Relaxed structures from a DFT study of these cases:
- bulk wurtzite Al0.67Sc0.33N; ordered alloy with zigzag chains of the rarer cation, stress-free
- bulk rock-salt ZrN; stress-free
- a shorted capacitor of wurtzite Al0.67Sc0.33N (0001) between N-ended ZrN(111) electrodes; 8 cation planes thick, ordered alloy with zigzag chains of the rarer cation, rock-salt ZrN strained to fit the film, abrupt single-domain model

They can include metastable forms, forms that only their symmetry keeps from distorting, and reference structures, such as a clean host or a free molecule. Many lattices were held, and may come from another functional. Learned potentials proposed many of the starting structures, and made any amorphous part.

A periodic stack of film and electrode (16 Al, 42 N, 8 Sc and 15 Zr atoms), relaxed in r2SCAN+rVV10 with its third lattice vector free:
81
Lattice="5.6364 0 0 -2.8182 4.9051 0 0.1272 0.0227 35.3049" pbc="T T T"
N 2.916 1.849 1.806
N 0.098 3.068 1.807
N 5.43 0.006 2.033
Sc 1.937 0.007 2.204
Al 4.661 1.693 2.44
Al 1.843 3.225 2.44
N 4.588 1.794 4.312
N 1.77 3.123 4.312
N 2.01 0.006 4.476
Sc 5.565 0.006 4.757
Al 2.809 1.677 4.886
Al -0.009 3.24 4.886
N 2.884 1.787 6.771
N 0.066 3.132 6.772
N 5.471 0.007 6.956
Sc 1.919 0.007 7.242
Al 4.664 1.684 7.343
Al 1.846 3.234 7.343
N 4.589 1.786 9.232
N 1.772 3.135 9.231
N 1.998 0.009 9.435
Sc 5.549 0.008 9.72
Al 2.81 1.69 9.807
Al -0.008 3.232 9.806
N 2.889 1.791 11.691
N 0.071 3.132 11.689
N 5.475 0.009 11.937
Sc 1.943 0.008 12.185
Al 4.66 1.705 12.285
Al 1.841 3.218 12.285
N 4.573 1.819 14.165
N 1.753 3.106 14.165
N 2.022 0.009 14.4
Sc 5.534 0.009 14.564
Al 2.814 1.7 14.776
Al -0.004 3.224 14.782
N 5.433 0.011 16.683
N 2.886 1.811 16.676
N 0.067 3.117 16.689
Sc 1.861 0.015 17.031
Al 4.674 1.641 17.216
Al 1.863 3.282 17.217
N 4.673 1.642 19.132
N 1.867 3.277 19.132
N 1.861 0.018 19.16
Zr -0.023 3.281 20.049
Zr 2.797 1.646 20.118
Zr 2.797 4.915 20.109
N 0.909 1.664 21.502
N 3.743 3.27 21.497
N 0.928 4.908 21.498
Zr 4.689 1.686 22.865
Zr 1.817 3.282 22.866
Zr -0.932 4.879 22.881
N 2.799 1.656 24.149
N 2.788 4.919 24.147
N -0.017 3.269 24.156
Zr 0.904 1.682 25.419
Zr 3.775 3.276 25.418
Zr 0.888 4.885 25.414
N -0.963 4.915 26.717
N 4.677 1.658 26.774
N 1.847 3.27 26.773
Zr 2.828 1.683 28.223
Zr 2.755 4.91 28.174
Zr 0.012 3.227 28.274
N 0.831 4.916 29.139
N 0.97 1.529 29.166
N 3.778 3.382 29.157
Zr 1.813 0.035 30.9
N 2.781 1.598 31.781
N -0.036 3.358 31.761
N 0.122 0.028 32.092
Zr 4.671 1.702 32.448
Zr 1.851 3.262 32.447
N 4.657 1.816 34.542
N 1.837 3.148 34.542
N 2.062 0.029 35.182
Sc 5.678 0.029 35.183
Al 2.879 1.695 35.245
Al 0.061 3.267 35.247
